Crystal record: Y4AgAl3 (P4/mmm)

The starting structure is a guess, made by putting other elements into a known structure and scaling its cell.

r2SCAN: meta-GGA DFT (our DFT code), gave the structure
HSE06: hybrid DFT (our DFT code), at the r2SCAN geometry
PBEsol: plane-wave DFT (our DFT code), relaxed for itself
PET-MAD-S 1.6: machine-learned potential, relaxed for itself

Computing times, on virtual CPUs of a shared AMD EPYC server
Method | k-points | One run
r2SCAN (our DFT code) | 11×11×3 | 44 s on 1 CPU
r2SCAN (VASP) | 11×11×3 | not given
PBEsol (our DFT code) | 11×11×3 | 34 s on 1 CPU
r2SCAN+SOC (our DFT code) | 11×11×3 | 68 s on 1 CPU
OFR2 (VASP) | 11×11×3 | not given
HSE06 (our DFT code) | 10×10×3 | 48 s on 6 CPUs
PET-MAD-S 1.6 | n/a | under 1 s on 1 CPU
One run is the wall time to compute the 8-atom cell from scratch, at fixed geometry with those k-points, plus any analysis of its bands, orbitals and charges, which differs between methods.

HSE06 tends to make a metal's bands too wide and its moments too large, so a GGA is often nearer to measurement. The density of states is a broadened average over interpolated bands, and can be 20% or more from the value at the Fermi level itself.

data_Y4AgAl3
_symmetry_space_group_name_H-M 'P4/mmm'
_symmetry_Int_Tables_number 123
_cell_length_a 3.588
_cell_length_b 3.588
_cell_length_c 14.668
_cell_angle_alpha 90
_cell_angle_beta 90
_cell_angle_gamma 90
loop_
_atom_site_label
_atom_site_fract_x
_atom_site_fract_y
_atom_site_fract_z
Al1 0.5 0.5 0.5
Al2 0.5 0.5 0.2508
Y1 0 0 0.1267
Y2 0 0 0.3759
Ag1 0.5 0.5 0

Formation energy (eV/atom): r2SCAN gives −0.430, PBEsol gives −0.411, PET-MAD-S 1.6 gives −0.427
Volume per atom (Å³): r2SCAN gives 23.60, PBEsol gives 22.81, PET-MAD-S 1.6 gives 23.60
Bulk modulus (GPa): PBEsol gives 69, PET-MAD-S 1.6 gives 62
Density of states at E_F (states/eV per atom): r2SCAN gives 0.55, HSE06 gives 0.43, PBEsol gives 0.61
Shear modulus (GPa): PBEsol gives 31, PET-MAD-S 1.6 gives 35
Debye temperature from elasticity (K): PBEsol gives 295, PET-MAD-S 1.6 gives 312

It has no band gap in r2SCAN, and the states at the Fermi level are mainly Y d. It has none in HSE06 either.

At 0 K, PBEsol finds no imaginary vibration at the zone centre.